Relaxed structures from a DFT study of one Al atom on free-standing monolayer h-BN with a divacancy

They can include metastable forms and reference structures, such as a clean host or a free molecule. Learned potentials proposed many of the starting structures, and made any amorphous part.

A slab (1 Al, 35 B and 35 N atoms, net moment 1 μB), relaxed in r2SCAN+rVV10:
71
Lattice="14.9964 0 0 -7.4982 12.9873 0 0 0 14" pbc="T T F"
B 8.088 11.122 6.729
N -0.571 1.891 6.827
N -5.642 10.472 6.828
B 13.153 2.53 6.909
B 0.64 2.598 6.935
N -1.869 3.983 6.914
N 0.644 4.023 6.937
B -0.625 4.713 6.917
B 11.878 4.692 6.933
N -3.128 6.139 6.926
N 9.377 6.125 6.932
N -0.632 6.153 6.927
B 8.128 6.841 6.935
B -1.883 6.866 6.93
B 10.62 6.855 6.924
N -4.384 8.302 6.915
N -1.89 8.31 6.948
N 8.121 8.286 6.907
B -3.139 9.029 6.944
B 9.363 9.015 6.883
N 6.85 10.427 6.944
Al 14.745 0.145 7.012
N 1.893 1.841 7.05
N 9.387 1.797 7.037
N 11.901 1.786 7.003
B 3.148 2.549 7.025
B 5.637 2.527 7.047
B 8.139 2.519 7.029
B 10.649 2.509 6.999
N 3.137 3.985 6.979
N 5.634 3.967 7.01
N 8.134 3.961 6.993
N 10.635 3.959 6.958
B 1.889 4.719 6.961
B 4.386 4.694 6.99
B 6.885 4.682 6.99
B 9.386 4.678 6.96
N 4.376 6.131 6.983
N 6.879 6.124 6.967
N 1.875 6.151 6.964
B 5.626 6.841 6.981
B 0.618 6.866 6.956
B 3.123 6.854 6.982
N 0.61 8.305 6.984
N 3.108 8.287 7.002
N 5.615 8.277 6.994
B -0.639 9.027 6.987
B 1.86 9.017 7.013
B 4.355 8.991 7.011
B 6.864 8.986 6.958
N 4.335 10.417 7.044
N -3.148 10.475 6.993
N -0.644 10.468 7.029
N 1.853 10.457 7.048
B -4.396 11.196 6.996
B -1.891 11.19 7.039
B 0.61 11.184 7.049
B 11.883 0.33 7.098
B 4.372 0.37 7.105
B 6.871 0.362 7.062
B 9.373 0.354 7.058
N 4.383 1.811 7.076
N 6.882 1.803 7.054
B 5.568 11.133 7.062
B 3.104 11.171 7.066
N -1.884 12.632 7.07
N 0.617 12.625 7.059
N 3.114 12.613 7.079
N 5.574 12.534 7.188
N -4.392 12.637 7.166
B 1.911 0.422 7.271

A slab (1 Al, 35 B and 35 N atoms, net moment 1 μB), relaxed in r2SCAN+rVV10:
71
Lattice="14.9964 0 0 -7.4982 12.9873 0 0 0 14" pbc="T T F"
N 1.881 6.131 6.447
B 3.129 6.851 6.449
N 3.128 8.291 6.447
B 5.62 2.519 6.544
N 3.117 3.943 6.508
N 5.622 3.962 6.526
B 1.878 4.691 6.49
B 4.37 4.678 6.499
B 6.875 4.688 6.542
N -0.623 6.134 6.51
N 4.38 6.128 6.474
N 6.877 6.136 6.526
B -1.872 6.851 6.524
B 0.628 6.851 6.465
B 5.631 6.862 6.498
B 8.126 6.859 6.544
N -4.372 8.302 6.55
N -1.87 8.294 6.505
N 0.629 8.294 6.457
N 5.641 8.315 6.507
B -3.115 9.01 6.535
B -0.619 9.015 6.487
B 1.878 9.016 6.464
B 4.374 9.014 6.489
N -3.11 10.453 6.549
N -0.62 10.458 6.504
N 1.874 10.458 6.509
B -1.864 11.179 6.534
B 0.628 11.182 6.523
N -1.878 12.621 6.549
B 1.858 0.283 6.638
B 4.372 0.352 6.572
B 6.873 0.358 6.556
B 9.372 0.358 6.638
N 1.833 1.745 6.617
N 4.363 1.79 6.552
N 6.871 1.801 6.564
B 3.103 2.491 6.555
B 8.127 2.522 6.604
N 0.634 3.986 6.557
N 8.123 3.967 6.585
B -0.626 4.692 6.59
B 9.377 4.686 6.604
B 11.873 4.69 6.639
N -3.125 6.135 6.56
N 9.373 6.135 6.564
B 10.624 6.854 6.556
N 8.129 8.313 6.552
B 9.378 9.024 6.573
B 6.892 9.053 6.554
N 4.363 10.444 6.555
N -5.608 10.478 6.609
N 6.903 10.526 6.617
B -4.346 11.166 6.589
B 3.121 11.181 6.588
B 8.182 11.235 6.639
N -4.381 12.603 6.609
N 0.622 12.624 6.559
N 9.376 1.802 6.671
B 0.612 2.56 6.742
N -1.876 3.978 6.693
N 10.625 3.965 6.672
B 5.587 11.175 6.741
N 3.115 12.621 6.692
B 10.636 2.517 6.75
B 11.868 0.337 6.907
N 11.881 1.798 6.909
B 13.139 2.539 6.907
N -0.587 1.909 7.075
N 5.551 12.54 7.073
Al 14.66 0.193 7.553

A slab (35 B and 35 N atoms), relaxed in r2SCAN+rVV10:
70
Lattice="14.9964 0 0 -7.4982 12.9873 0 0 0 14" pbc="T T F"
B 1.806 0.135 6.995
B 4.372 0.333 6.982
B 6.866 0.357 6.974
B 9.351 0.377 6.982
B 11.829 0.425 6.995
N 1.806 1.631 6.997
N 4.346 1.771 6.983
N 6.844 1.803 6.978
N 9.329 1.821 6.988
N 11.797 1.847 7.003
N -0.712 1.881 7.019
B 0.595 2.415 7.006
B 3.066 2.432 6.992
B 5.591 2.516 6.984
B 8.085 2.539 6.988
B 13.045 2.529 7.012
B 10.563 2.559 7.002
N 0.605 3.901 7.009
N 3.093 3.903 6.996
N -1.903 3.977 7.018
N 5.599 3.963 6.992
N 8.092 3.986 7
N 10.585 3.996 7.015
B 1.857 4.641 7.003
B -0.631 4.657 7.015
B 4.345 4.668 6.996
B 6.846 4.705 6.999
B 9.341 4.715 7.013
B 11.847 4.699 7.021
N -3.127 6.137 7.026
N -0.614 6.106 7.016
N 1.88 6.102 7.003
N 4.375 6.132 6.999
N 6.865 6.156 7.006
N 9.358 6.157 7.021
B -1.861 6.835 7.02
B 0.637 6.832 7.007
B 3.13 6.851 7
B 5.627 6.89 7.002
B 8.114 6.886 7.014
B 10.621 6.862 7.024
N -4.358 8.3 7.019
N -1.847 8.277 7.012
N 0.651 8.282 7
N 3.153 8.307 6.997
N 8.137 8.337 7.013
N 5.664 8.356 7.002
B -3.093 8.995 7.01
B -0.597 9.002 6.999
B 1.899 9.018 6.993
B 9.395 9.034 7.013
B 4.407 9.058 6.997
B 6.924 9.115 7.005
N -3.075 10.433 6.996
N -0.594 10.448 6.985
N -5.574 10.473 7.005
N 1.902 10.465 6.985
N 4.422 10.511 6.994
N 6.988 10.607 7.002
B -4.308 11.145 6.996
B -1.839 11.167 6.985
B 0.648 11.181 6.98
B 3.149 11.204 6.988
B 5.704 11.264 6.997
B 8.283 11.355 7.001
N -4.36 12.577 6.988
N -1.869 12.61 6.976
N 0.619 12.626 6.974
N 3.102 12.645 6.987
N 5.512 12.662 6.992
